Relaxed structures: Fd-3m PrMg2(100) on C2/m AlNbO4(001)

3 cells of PrMg2(100) on 5 of AlNbO4(001), with [011] along [1-10]; the film is strained by +3.9% and −3.4% in the plane and −0.1% along its normal. The learned potential PET-MAD placed the film on the substrate, for up to three pairs of terminations. DFT then relaxed up to 6 Å on each side of the interface, with the rest of the substrate held and the rest of the film rigid, and the same atoms of each slab alone.

The interface (30 Al, 36 Mg, 30 Nb, 120 O and 18 Pr atoms), relaxed in r2SCAN+rVV10:
234
Lattice="1.8774 6.0536 0 -16.8969 6.0536 0 0 0 44.8" pbc="T T F"
O -5.633 2.042 7.218
O -1.878 2.042 7.218
O -15.02 8.096 7.218
O -11.266 8.096 7.218
O -7.511 8.096 7.218
O -11.264 4.274 7.351
O -7.51 4.274 7.351
O -3.755 4.274 7.351
O 0 4.274 7.351
O -13.142 10.327 7.351
O -13.142 5.829 7.474
O -9.387 5.829 7.474
O -5.632 5.829 7.474
O -1.877 5.829 7.474
O -15.019 11.882 7.474
Al -9.386 3.841 7.598
Al -5.632 3.841 7.598
Al -1.877 3.841 7.598
Al -15.019 9.894 7.598
Al -11.264 9.894 7.598
Nb -15.02 6.357 7.865
Nb -11.265 6.357 7.865
Nb -7.51 6.357 7.865
Nb -3.755 6.357 7.865
Nb -0.001 6.357 7.865
O -9.388 3.739 9.388
O -5.633 3.739 9.388
O -1.879 3.739 9.388
O -15.021 9.792 9.388
O -11.266 9.792 9.388
O -15.021 6.489 9.653
O -11.266 6.489 9.653
O -7.511 6.489 9.653
O -3.756 6.489 9.653
O -0.001 6.489 9.653
Nb -9.39 3.883 11.171
Nb -5.635 3.883 11.171
Nb -1.88 3.883 11.171
Nb -15.022 9.937 11.171
Nb -11.267 9.937 11.171
O -11.266 4.408 11.369
O -7.511 4.408 11.369
O -3.756 4.408 11.369
O -0.002 4.408 11.369
O -13.144 10.462 11.369
Al -15.019 6.345 11.504
Al -11.265 6.345 11.504
Al -7.51 6.345 11.504
Al -3.755 6.345 11.504
Al 0 6.345 11.504
O -13.141 6.001 11.727
O -9.386 6.001 11.727
O -5.632 6.001 11.727
O -1.877 6.001 11.727
O -15.019 12.054 11.727
O -5.633 2.115 11.759
O -1.879 2.115 11.759
O -15.021 8.168 11.759
O -11.266 8.168 11.759
O -7.511 8.168 11.759
O -9.387 4.049 13.453
O -5.632 4.049 13.453
O -1.877 4.049 13.453
O -15.019 6.226 13.485
O -11.265 6.226 13.485
O -7.51 6.226 13.485
O -3.755 6.226 13.485
O 0 6.227 13.485
O -15.019 10.102 13.453
O -11.265 10.102 13.453
Al -13.142 5.876 13.695
Al -9.387 5.876 13.695
Al -5.632 5.876 13.695
Al -1.877 5.876 13.695
Al -15.019 11.929 13.695
O -3.755 1.758 13.863
O 0 1.758 13.863
O -13.142 7.811 13.863
O -9.387 7.811 13.863
O -5.632 7.811 13.863
Nb -5.632 2.283 14.07
Nb -1.877 2.283 14.07
Nb -15.019 8.337 14.07
Nb -11.265 8.337 14.07
Nb -7.51 8.337 14.07
O -13.142 5.721 15.521
O -9.387 5.721 15.521
O -5.632 5.721 15.521
O -1.877 5.721 15.521
O -15.019 11.775 15.521
O -5.632 2.424 15.857
O -1.877 2.424 15.857
O -15.019 8.478 15.857
O -11.265 8.478 15.857
O -7.51 8.478 15.857
Nb -13.142 5.863 17.309
Nb -9.387 5.863 17.309
Nb -5.632 5.863 17.309
Nb -1.877 5.863 17.309
Nb -15.019 11.916 17.309
O -15.019 6.388 17.515
O -11.265 6.388 17.515
O -7.51 6.388 17.515
O -3.755 6.388 17.515
O 0 6.388 17.515
Al -5.632 2.27 17.684
Al -1.877 2.27 17.684
Al -15.019 8.323 17.684
Al -11.265 8.323 17.684
Al -7.51 8.324 17.684
O -3.755 1.919 17.894
O 0 1.919 17.894
O -9.387 4.097 17.925
O -5.632 4.097 17.925
O -1.877 4.097 17.925
O -13.142 7.973 17.894
O -9.387 7.973 17.894
O -5.632 7.973 17.894
O -15.019 10.15 17.925
O -11.265 10.15 17.925
O -13.144 6.024 19.631
O -9.384 6.028 19.621
O -5.628 6.032 19.564
O -15.019 8.208 19.648
O -11.265 8.194 19.645
O -15.015 12.1 19.574
O -5.626 2.144 19.664
O -1.877 2.144 19.671
O -1.886 6.031 19.662
O -7.511 8.19 19.664
Al -5.62 7.846 19.848
Al 0.003 1.81 19.854
Al -13.143 7.847 19.876
Al -9.395 7.848 19.87
Al -3.752 1.781 20.009
O -7.512 3.726 20.006
O -3.768 3.708 20.047
O 0 3.755 20.041
O -13.141 9.775 20.011
O -9.381 9.773 20.029
Nb -9.381 4.248 20.193
Nb -1.889 4.244 20.202
Nb -5.633 4.258 20.155
Nb -15.015 10.327 20.162
Nb -11.266 10.295 20.198
O 0.04 1.699 21.691
O -13.119 7.69 21.733
O -9.477 7.684 21.738
O -5.541 7.686 21.676
O -3.722 1.636 21.901
O -5.672 4.629 21.942
O -14.953 10.68 21.941
O -2.011 4.345 22.024
O -9.367 4.407 22.008
O -11.268 10.367 22.004
Nb 0.075 1.874 23.471
Nb -13.138 7.721 23.53
Nb -9.386 7.751 23.522
Nb -5.607 7.809 23.457
Al -2.389 4.113 23.709
Al -9.661 4.201 23.729
Al -5.69 4.551 23.661
Nb -1.892 7.336 23.741
Al -14.791 10.591 23.668
O -7.498 8.401 23.8
Al -11.32 10.231 23.771
O -13.192 9.835 23.91
O -1.864 2.399 24.034
O -7.163 3.643 24.1
O 0.606 3.687 24.143
O -4.111 3.855 24.118
O -14.983 7.561 24.059
O -9.496 9.77 24.056
O -12.918 5.907 24.247
O -3.73 7.425 24.177
O -11.285 8.26 24.183
O -9.562 5.938 24.255
O -1.568 5.555 24.357
O -5.935 6.115 24.432
O 1.7 6.106 24.44
Mg -15.777 6.904 25.962
Mg -1.738 2.155 26.15
Mg -4.475 3.195 26.103
Mg -7.357 4.101 26.076
Pr 0.182 4.859 26.231
Mg -10.032 5.526 26.201
Mg -12.866 6.063 26.241
Pr -4.803 6.567 26.617
Pr -10.69 8.8 26.813
Mg -13.948 8.232 28.022
Mg -7.382 9.252 28.036
Mg -13.023 11.201 28.119
Mg -2.645 4.207 28.163
Mg -8.13 6.274 28.153
Mg -1.717 7.229 28.15
Pr -0.265 1.655 29.062
Pr -5.962 3.713 29.09
Pr -11.517 5.756 29.178
Mg -0.747 5.209 30.229
Mg -3.59 6.204 30.238
Mg -6.354 7.272 30.245
Mg -9.207 8.267 30.232
Mg -12.029 9.24 30.213
Mg -14.863 10.234 30.23
Pr -3.109 2.694 31.312
Pr -8.741 4.712 31.312
Pr -14.373 6.73 31.312
Mg 0.179 3.198 32.43
Mg -5.453 5.216 32.43
Mg 1.111 6.224 32.438
Mg -11.086 7.233 32.43
Mg -4.521 8.242 32.438
Mg -10.153 10.259 32.438
Pr -2.172 5.717 33.566
Pr -7.804 7.734 33.566
Pr -13.436 9.752 33.566
Mg -1.697 2.191 34.613
Mg -4.521 3.2 34.606
Mg -7.33 4.209 34.613
Mg -10.154 5.218 34.606
Mg -12.962 6.227 34.613
Mg -15.786 7.236 34.606
Pr 0.645 4.715 35.709
Pr -4.988 6.733 35.709
Pr -10.62 8.751 35.709
Mg -2.614 4.214 36.813
Mg -8.246 6.231 36.813
Mg -1.739 7.228 36.81
Mg -13.879 8.249 36.813
Mg -7.371 9.246 36.81
Mg -13.004 11.263 36.81
Pr -0.297 1.681 37.633
Pr -5.929 3.699 37.633
Pr -11.561 5.716 37.633

The strained slab of Fd-3m PrMg2(100) alone (36 Mg and 18 Pr atoms), relaxed in r2SCAN+rVV10:
54
Lattice="1.8774 6.0536 0 -16.8969 6.0536 0 0 0 25.6" pbc="T T F"
Mg -1.681 2.176 7.006
Mg -4.501 3.225 7.003
Mg -7.313 4.194 7.006
Mg -10.133 5.243 7.003
Mg -12.945 6.212 7.006
Mg -15.765 7.261 7.003
Pr 0.662 4.712 7.979
Pr -4.97 6.73 7.979
Pr -10.602 8.748 7.979
Mg -2.599 4.234 9.061
Mg -8.232 6.252 9.061
Mg -1.704 7.221 9.059
Mg -13.864 8.269 9.061
Mg -7.336 9.239 9.059
Mg -12.968 11.257 9.059
Pr -0.277 1.697 10.098
Pr -5.909 3.714 10.098
Pr -11.541 5.732 10.098
Mg -0.736 5.231 11.225
Mg -3.558 6.225 11.233
Mg -6.368 7.249 11.225
Mg -9.19 8.243 11.233
Mg -12 9.267 11.225
Mg -14.822 10.261 11.233
Pr -3.088 2.701 12.276
Pr -8.72 4.719 12.276
Pr -14.352 6.737 12.276
Mg 0.2 3.204 13.394
Mg -5.432 5.222 13.394
Mg 1.132 6.231 13.402
Mg -11.065 7.24 13.394
Mg -4.5 8.249 13.402
Mg -10.132 10.266 13.402
Pr -2.151 5.724 14.53
Pr -7.783 7.741 14.53
Pr -13.416 9.759 14.53
Mg -1.677 2.198 15.576
Mg -4.5 3.207 15.57
Mg -7.309 4.216 15.576
Mg -10.133 5.225 15.57
Mg -12.941 6.234 15.576
Mg -15.765 7.243 15.57
Pr 0.665 4.722 16.673
Pr -4.967 6.74 16.673
Pr -10.599 8.758 16.673
Mg -2.593 4.221 17.777
Mg -8.226 6.238 17.777
Mg -1.718 7.235 17.774
Mg -13.858 8.256 17.777
Mg -7.351 9.253 17.774
Mg -12.983 11.27 17.774
Pr -0.276 1.688 18.597
Pr -5.908 3.705 18.597
Pr -11.541 5.723 18.597

The interface (30 Al, 36 Mg, 30 Nb, 120 O and 18 Pr atoms), relaxed in r2SCAN+rVV10:
234
Lattice="1.8774 6.0536 0 -16.8969 6.0536 0 0 0 44.8" pbc="T T F"
O -5.633 2.042 6.806
O -1.878 2.042 6.806
O -15.02 8.096 6.806
O -11.266 8.096 6.806
O -7.511 8.096 6.806
O -11.264 4.274 6.939
O -7.51 4.274 6.939
O -3.755 4.274 6.939
O 0 4.274 6.939
O -13.142 10.327 6.939
O -13.142 5.829 7.062
O -9.387 5.829 7.062
O -5.632 5.829 7.062
O -1.877 5.829 7.062
O -15.019 11.882 7.062
Al -9.386 3.841 7.187
Al -5.632 3.841 7.187
Al -1.877 3.841 7.187
Al -15.019 9.894 7.187
Al -11.264 9.894 7.187
Nb -15.02 6.357 7.453
Nb -11.265 6.357 7.453
Nb -7.51 6.357 7.453
Nb -3.755 6.357 7.453
Nb -0.001 6.357 7.453
O -9.388 3.739 8.977
O -5.633 3.739 8.977
O -1.879 3.739 8.977
O -15.021 9.792 8.977
O -11.266 9.792 8.977
O -15.021 6.489 9.242
O -11.266 6.489 9.242
O -7.511 6.489 9.242
O -3.756 6.489 9.242
O -0.001 6.489 9.242
Nb -9.39 3.883 10.759
Nb -5.635 3.883 10.759
Nb -1.88 3.883 10.759
Nb -15.022 9.937 10.759
Nb -11.267 9.937 10.759
O -11.266 4.408 10.958
O -7.511 4.408 10.958
O -3.756 4.408 10.958
O -0.002 4.408 10.958
O -13.144 10.462 10.958
Al -15.019 6.345 11.093
Al -11.265 6.345 11.093
Al -7.51 6.345 11.093
Al -3.755 6.345 11.093
Al 0 6.345 11.093
O -5.633 2.115 11.347
O -1.879 2.115 11.347
O -13.141 6.001 11.316
O -9.386 6.001 11.316
O -5.632 6.001 11.316
O -1.877 6.001 11.316
O -15.021 8.168 11.347
O -11.266 8.168 11.347
O -7.511 8.168 11.347
O -15.019 12.054 11.316
O -9.387 4.049 13.042
O -5.632 4.049 13.042
O -1.877 4.049 13.042
O -15.019 10.102 13.042
O -11.265 10.102 13.042
O -15.019 6.226 13.073
O -11.265 6.226 13.073
O -7.51 6.226 13.073
O -3.755 6.226 13.073
O 0 6.227 13.073
Al -13.142 5.876 13.284
Al -9.387 5.876 13.284
Al -5.632 5.876 13.284
Al -1.877 5.876 13.284
Al -15.019 11.929 13.284
O -3.755 1.758 13.452
O 0 1.758 13.452
O -13.142 7.811 13.452
O -9.387 7.811 13.452
O -5.632 7.811 13.452
Nb -5.632 2.283 13.658
Nb -1.877 2.283 13.658
Nb -15.019 8.337 13.658
Nb -11.265 8.337 13.658
Nb -7.51 8.337 13.658
O -13.142 5.721 15.11
O -9.387 5.721 15.11
O -5.632 5.721 15.11
O -1.877 5.721 15.11
O -15.019 11.775 15.11
O -5.632 2.424 15.446
O -1.877 2.424 15.446
O -15.019 8.478 15.446
O -11.265 8.478 15.446
O -7.51 8.478 15.446
Nb -13.142 5.863 16.897
Nb -9.387 5.863 16.897
Nb -5.632 5.863 16.897
Nb -1.877 5.863 16.897
Nb -15.019 11.916 16.897
O -15.019 6.388 17.104
O -11.265 6.388 17.104
O -7.51 6.388 17.104
O -3.755 6.388 17.104
O 0 6.388 17.104
Al -5.632 2.27 17.272
Al -1.877 2.27 17.272
Al -15.019 8.323 17.272
Al -11.265 8.323 17.272
Al -7.51 8.324 17.272
O -3.755 1.919 17.482
O 0 1.919 17.482
O -9.387 4.097 17.514
O -5.632 4.097 17.514
O -1.877 4.097 17.514
O -13.142 7.973 17.482
O -9.387 7.973 17.482
O -5.632 7.973 17.482
O -15.019 10.15 17.514
O -11.265 10.15 17.514
O -1.877 6.052 19.115
O -1.866 2.144 19.247
O -13.131 6.022 19.169
O -9.377 6.033 19.16
O -5.642 6.029 19.234
O -15.026 8.184 19.245
O -15.024 12.07 19.232
O -5.638 2.139 19.265
O -11.26 8.183 19.256
O -7.509 8.199 19.262
Al -13.144 7.836 19.438
Al -3.741 1.793 19.473
Al -0.002 1.778 19.505
Al -9.382 7.833 19.492
Al -5.643 7.837 19.543
O -3.738 3.724 19.601
O -13.138 9.753 19.561
O -7.522 3.714 19.714
O 0.006 3.706 19.681
Nb -1.876 4.277 19.718
O -9.403 9.749 19.662
Nb -5.624 4.236 19.768
Nb -9.396 4.264 19.765
Nb -15.006 10.287 19.797
Nb -11.277 10.302 19.758
O -3.708 1.653 21.334
O -13.169 7.643 21.278
O -0.008 1.582 21.386
O -1.836 4.849 21.445
O -9.329 7.608 21.378
O -5.7 7.659 21.441
O -9.554 4.694 21.535
O -5.515 4.325 21.587
O -14.873 10.355 21.602
O -11.396 10.594 21.551
Al -1.347 4.48 23.041
Nb -3.567 1.749 23.121
O -1.883 2.823 23.087
Al -10.04 4.294 23.14
Nb -13.163 7.738 23.061
Nb -0.165 1.811 23.165
Nb -9.308 7.662 23.169
Nb -5.782 7.749 23.242
Al -5.616 4.184 23.295
O -7.557 8.718 23.325
Al -11.432 10.398 23.287
Al -14.857 10.207 23.374
O -9.79 9.745 23.506
O 0.236 3.959 23.571
O -11.303 7.654 23.6
O -13.052 9.727 23.597
O -3.694 7.542 23.674
O -15.022 8.17 23.673
O -7.171 3.592 23.81
O -14.816 11.951 23.948
O -4.08 3.644 24.004
O -5.651 5.822 24.002
O -1.739 5.86 24.013
O -13.316 5.96 24.029
O -9.709 5.703 24.119
Mg -3.676 5.737 24.628
Mg 0.178 6.007 24.951
Mg -11.437 6.285 25.166
Pr -7.674 5.361 25.366
Pr -15.136 6.437 25.749
Pr -4.407 2.675 26.316
Mg -6.899 8.104 27.018
Mg -9.938 8.274 27.132
Mg -12.798 9.061 27.13
Mg 1.116 3.983 27.181
Mg -1.706 5.161 27.273
Mg -4.64 6.116 27.434
Pr -1.135 1.479 28.157
Pr -12.32 5.72 28.436
Pr -6.647 3.72 28.713
Mg -8.974 6.241 29.232
Mg -14.751 8.13 29.315
Mg -13.791 11.171 29.29
Mg -3.404 4.087 29.442
Mg -2.504 7.147 29.435
Mg -8.157 9.294 29.439
Pr -0.156 4.607 30.546
Pr -5.811 6.745 30.473
Pr -11.426 8.661 30.458
Mg 0.33 1.133 31.603
Mg -2.486 2.141 31.596
Mg -5.302 3.151 31.603
Mg -8.119 4.159 31.596
Mg -10.935 5.169 31.603
Mg -13.751 6.177 31.596
Pr -2.96 5.677 32.601
Pr -8.592 7.695 32.601
Pr -14.224 9.713 32.601
Mg -0.613 3.152 33.768
Mg -6.245 5.17 33.768
Mg 0.326 6.172 33.761
Mg -11.877 7.188 33.768
Mg -5.306 8.19 33.761
Mg -10.938 10.208 33.761
Pr -3.898 2.614 34.957
Pr -9.53 4.631 34.957
Pr -15.162 6.649 34.957
Mg 1.292 4.174 35.923
Mg -4.341 6.192 35.923
Mg -9.973 8.21 35.923
Mg -1.546 5.135 36.001
Mg -7.178 7.153 36.001
Mg -12.811 9.171 36.001
Pr -0.989 1.612 36.836
Pr -6.622 3.63 36.836
Pr -12.254 5.648 36.836
Mg -2.371 7.428 37.909
Mg -8.003 9.445 37.909
Mg -13.635 11.463 37.909

The strained slab of Fd-3m PrMg2(100) alone (36 Mg and 18 Pr atoms), relaxed in r2SCAN+rVV10:
54
Lattice="1.8774 6.0536 0 -16.8969 6.0536 0 0 0 25.92" pbc="T T F"
Mg -0.817 0.294 6.656
Mg -4.577 8.357 6.652
Mg -10.218 10.35 6.658
Pr -3.244 2.469 7.786
Pr -8.876 4.475 7.785
Pr -14.503 6.5 7.782
Mg -0.932 5.017 8.631
Mg -3.791 5.976 8.566
Mg -6.566 7.032 8.63
Mg -9.425 7.984 8.572
Mg -12.199 9.045 8.64
Mg -15.057 10.008 8.562
Pr -6.106 3.48 9.647
Pr -0.475 1.461 9.652
Pr -11.735 5.495 9.656
Mg -2.832 3.981 10.796
Mg -8.463 5.993 10.794
Mg -1.898 7.019 10.798
Mg -14.097 8.013 10.795
Mg -7.528 9.032 10.8
Mg -13.162 11.052 10.797
Pr 0.459 4.468 11.952
Pr -5.173 6.487 11.954
Pr -10.806 8.501 11.955
Mg -1.888 1.963 12.97
Mg -4.704 2.972 12.977
Mg -7.521 3.981 12.97
Mg -10.337 4.99 12.977
Mg -13.153 5.998 12.97
Mg -15.969 7.008 12.977
Pr -2.362 5.498 13.975
Pr -7.994 7.516 13.975
Pr -13.626 9.534 13.975
Mg -0.015 2.974 15.142
Mg -5.647 4.991 15.142
Mg 0.924 5.993 15.135
Mg -11.279 7.009 15.142
Mg -4.708 8.011 15.135
Mg -10.34 10.029 15.135
Pr -3.3 2.435 16.331
Pr -8.932 4.453 16.331
Pr -14.564 6.471 16.331
Mg -3.743 6.014 17.297
Mg -9.375 8.032 17.297
Mg -15.007 10.049 17.297
Mg -0.948 4.956 17.374
Mg -6.58 6.974 17.374
Mg -12.213 8.992 17.374
Pr -0.391 1.434 18.21
Pr -6.024 3.452 18.21
Pr -11.656 5.47 18.21
Mg -1.773 7.249 19.282
Mg -7.405 9.267 19.282
Mg -13.037 11.285 19.282

The interface (30 Al, 36 Mg, 30 Nb, 120 O and 18 Pr atoms), relaxed in r2SCAN+rVV10:
234
Lattice="1.8774 6.0536 0 -16.8969 6.0536 0 0 0 44.8" pbc="T T F"
O -5.633 2.042 7.114
O -1.878 2.042 7.114
O -15.02 8.096 7.114
O -11.266 8.096 7.114
O -7.511 8.096 7.114
O -11.264 4.274 7.248
O -7.51 4.274 7.248
O -3.755 4.274 7.248
O 0 4.274 7.248
O -13.142 10.327 7.248
O -13.142 5.829 7.371
O -9.387 5.829 7.371
O -5.632 5.829 7.371
O -1.877 5.829 7.371
O -15.019 11.882 7.371
Al -9.386 3.841 7.495
Al -5.632 3.841 7.495
Al -1.877 3.841 7.495
Al -15.019 9.894 7.495
Al -11.264 9.894 7.495
Nb -15.02 6.357 7.762
Nb -11.265 6.357 7.762
Nb -7.51 6.357 7.762
Nb -3.755 6.357 7.762
Nb -0.001 6.357 7.762
O -9.388 3.739 9.285
O -5.633 3.739 9.285
O -1.879 3.739 9.285
O -15.021 9.792 9.285
O -11.266 9.792 9.285
O -15.021 6.489 9.55
O -11.266 6.489 9.55
O -7.511 6.489 9.55
O -3.756 6.489 9.55
O -0.001 6.489 9.55
Nb -9.39 3.883 11.068
Nb -5.635 3.883 11.068
Nb -1.88 3.883 11.068
Nb -15.022 9.937 11.068
Nb -11.267 9.937 11.068
O -11.266 4.408 11.266
O -7.511 4.408 11.266
O -3.756 4.408 11.266
O -0.002 4.408 11.266
O -13.144 10.462 11.266
Al -15.019 6.345 11.401
Al -11.265 6.345 11.401
Al -7.51 6.345 11.401
Al -3.755 6.345 11.401
Al 0 6.345 11.401
O -13.141 6.001 11.624
O -9.386 6.001 11.624
O -5.632 6.001 11.624
O -1.877 6.001 11.624
O -15.019 12.054 11.624
O -5.633 2.115 11.656
O -1.879 2.115 11.656
O -15.021 8.168 11.656
O -11.266 8.168 11.656
O -7.511 8.168 11.656
O -9.387 4.049 13.35
O -5.632 4.049 13.35
O -1.877 4.049 13.35
O -15.019 6.226 13.382
O -11.265 6.226 13.382
O -7.51 6.226 13.382
O -3.755 6.226 13.382
O 0 6.227 13.382
O -15.019 10.102 13.35
O -11.265 10.102 13.35
Al -13.142 5.876 13.592
Al -9.387 5.876 13.592
Al -5.632 5.876 13.592
Al -1.877 5.876 13.592
Al -15.019 11.929 13.592
O -3.755 1.758 13.76
O 0 1.758 13.76
O -13.142 7.811 13.76
O -9.387 7.811 13.76
O -5.632 7.811 13.76
Nb -5.632 2.283 13.967
Nb -1.877 2.283 13.967
Nb -15.019 8.337 13.967
Nb -11.265 8.337 13.967
Nb -7.51 8.337 13.967
O -13.142 5.721 15.418
O -9.387 5.721 15.418
O -5.632 5.721 15.418
O -1.877 5.721 15.418
O -15.019 11.775 15.418
O -5.632 2.424 15.754
O -1.877 2.424 15.754
O -15.019 8.478 15.754
O -11.265 8.478 15.754
O -7.51 8.478 15.754
Nb -13.142 5.863 17.206
Nb -9.387 5.863 17.206
Nb -5.632 5.863 17.206
Nb -1.877 5.863 17.206
Nb -15.019 11.916 17.206
O -15.019 6.388 17.412
O -11.265 6.388 17.412
O -7.51 6.388 17.412
O -3.755 6.388 17.412
O 0 6.388 17.412
Al -5.632 2.27 17.58
Al -1.877 2.27 17.58
Al -15.019 8.323 17.58
Al -11.265 8.323 17.58
Al -7.51 8.324 17.58
O -3.755 1.919 17.791
O 0 1.919 17.791
O -9.387 4.097 17.822
O -5.632 4.097 17.822
O -1.877 4.097 17.822
O -13.142 7.973 17.791
O -9.387 7.973 17.791
O -5.632 7.973 17.791
O -15.019 10.15 17.822
O -11.265 10.15 17.822
O -5.628 2.168 19.55
O -13.144 6 19.536
O -9.382 6.032 19.477
O -5.634 6.061 19.499
O -1.878 6.051 19.451
O -11.273 8.186 19.542
O -15.028 12.052 19.536
O -1.883 2.14 19.565
O -15.027 8.182 19.558
O -7.492 8.209 19.554
Al -9.392 7.849 19.747
Al -3.757 1.803 19.787
Al -13.153 7.828 19.759
Al -5.605 7.875 19.802
Al -0.014 1.76 19.859
O -3.733 3.735 19.895
O -0.003 3.696 19.944
O -13.152 9.765 19.914
O -9.399 9.77 19.898
O -7.49 3.773 19.975
Nb -9.39 4.252 20.043
Nb -1.865 4.273 20.033
Nb -5.601 4.291 20.093
Nb -15.026 10.278 20.121
Nb -11.275 10.275 20.125
O -13.173 7.649 21.592
O -9.392 7.649 21.576
O -0.048 1.537 21.688
O -3.848 1.704 21.657
O -5.531 7.817 21.679
O -9.494 4.458 21.84
O -1.824 4.759 21.782
O -5.349 4.67 21.859
O -15.048 10.333 21.939
O -11.319 10.264 21.939
Nb -13.258 7.722 23.38
Nb -9.359 7.708 23.362
Nb -0.122 1.25 23.523
Nb -3.978 1.751 23.456
Al -9.647 4.276 23.547
Al -4.83 4.517 23.52
Al -1.7 4.591 23.48
Nb -5.43 7.894 23.471
Al -15.25 9.985 23.679
Al -11.372 10.095 23.735
O -5.609 2.927 23.826
O -7.488 7.463 23.804
O -15.15 8.135 23.829
O -11.318 8.099 23.797
O -1.933 1.542 23.885
O -3.256 3.748 23.857
O -0.216 3.729 23.893
O -9.388 9.695 23.887
O -13.19 5.889 24.015
O -8.088 3.672 24.097
O -13.219 9.695 24.071
O -9.637 5.912 24.213
O -5.341 5.961 24.333
O -2.06 6.046 24.407
O -15.087 11.634 24.357
Pr -7.425 5.579 25.377
Pr -11.569 6.161 25.753
Pr -1.476 2.836 25.95
Mg -12.944 10.005 26.267
Mg 1.264 5.494 26.456
Mg -1.861 6.297 26.497
Mg -10.137 9.125 26.817
Mg -4.534 7.457 26.896
Mg -7.301 8.739 26.869
Pr -15.354 7.895 27.728
Pr -4.15 3.859 27.97
Pr -9.575 6 28.234
Mg -0.751 4.384 28.831
Mg -13.002 5.276 28.807
Mg -12.12 8.273 28.799
Mg -1.675 1.264 28.862
Mg -6.382 6.443 28.911
Mg -7.326 3.438 28.95
Pr -14.346 10.89 29.818
Pr -3.053 6.885 29.91
Pr -8.799 8.898 30.03
Mg 0.175 2.334 31.064
Mg -2.641 3.344 31.071
Mg -5.457 4.352 31.064
Mg -8.273 5.362 31.071
Mg -11.09 6.37 31.064
Mg -13.906 7.38 31.071
Pr -0.296 5.868 32.118
Pr -5.928 7.885 32.118
Pr -11.561 9.903 32.118
Mg -4.509 2.335 33.24
Mg -10.141 4.353 33.24
Mg -3.591 5.361 33.241
Mg -15.774 6.371 33.24
Mg -9.224 7.379 33.241
Mg -14.856 9.397 33.241
Pr -1.239 2.841 34.491
Pr -6.871 4.859 34.491
Pr -12.504 6.877 34.491
Mg 1.129 5.374 35.41
Mg -1.721 6.355 35.406
Mg -4.503 7.392 35.41
Mg -7.354 8.373 35.406
Mg -10.136 9.41 35.41
Mg -12.986 10.391 35.406
Pr -4.046 3.843 36.391
Pr -9.679 5.861 36.391
Pr -15.311 7.878 36.391
Mg -1.73 1.348 37.484
Mg -7.363 3.366 37.484
Mg -0.738 4.335 37.484
Mg -12.995 5.384 37.484
Mg -6.37 6.353 37.484
Mg -12.003 8.371 37.484

The strained slab of Fd-3m PrMg2(100) alone (36 Mg and 18 Pr atoms), relaxed in r2SCAN+rVV10:
54
Lattice="1.8774 6.0536 0 -16.8969 6.0536 0 0 0 25.6" pbc="T T F"
Pr -0.935 3.079 7.053
Pr -6.574 5.09 7.053
Pr -12.201 7.122 7.053
Mg 1.448 5.632 7.806
Mg -1.448 6.58 7.804
Mg -4.181 7.644 7.797
Mg -7.086 8.591 7.809
Mg -9.813 9.674 7.809
Mg -12.717 10.621 7.795
Pr -3.767 4.088 8.908
Pr -9.388 6.106 8.946
Pr -15.009 8.125 8.909
Mg -1.406 1.575 9.984
Mg -7.04 3.583 9.991
Mg -0.474 4.585 9.985
Mg -12.682 5.611 9.989
Mg -6.095 6.601 9.99
Mg -11.737 8.63 9.992
Pr -2.808 7.115 11.118
Pr -8.45 9.133 11.114
Pr -14.088 11.15 11.118
Mg 0.469 2.574 12.156
Mg -2.347 3.584 12.163
Mg -5.163 4.592 12.156
Mg -7.979 5.602 12.163
Mg -10.796 6.61 12.156
Mg -13.611 7.62 12.163
Pr -0.002 6.107 13.211
Pr -5.634 8.125 13.211
Pr -11.267 10.143 13.211
Mg -4.215 2.575 14.332
Mg -9.847 4.593 14.332
Mg -3.297 5.601 14.333
Mg -15.479 6.611 14.332
Mg -8.93 7.619 14.333
Mg -14.562 9.637 14.333
Pr -0.945 3.081 15.584
Pr -6.577 5.099 15.584
Pr -12.21 7.117 15.584
Mg 1.423 5.614 16.502
Mg -1.427 6.595 16.498
Mg -4.209 7.632 16.502
Mg -7.059 8.613 16.498
Mg -9.841 9.65 16.502
Mg -12.692 10.63 16.498
Pr -3.752 4.083 17.483
Pr -9.384 6.1 17.483
Pr -15.017 8.118 17.483
Mg -1.436 1.588 18.576
Mg -7.069 3.606 18.576
Mg -0.444 4.575 18.576
Mg -12.701 5.624 18.576
Mg -6.076 6.593 18.576
Mg -11.709 8.611 18.576
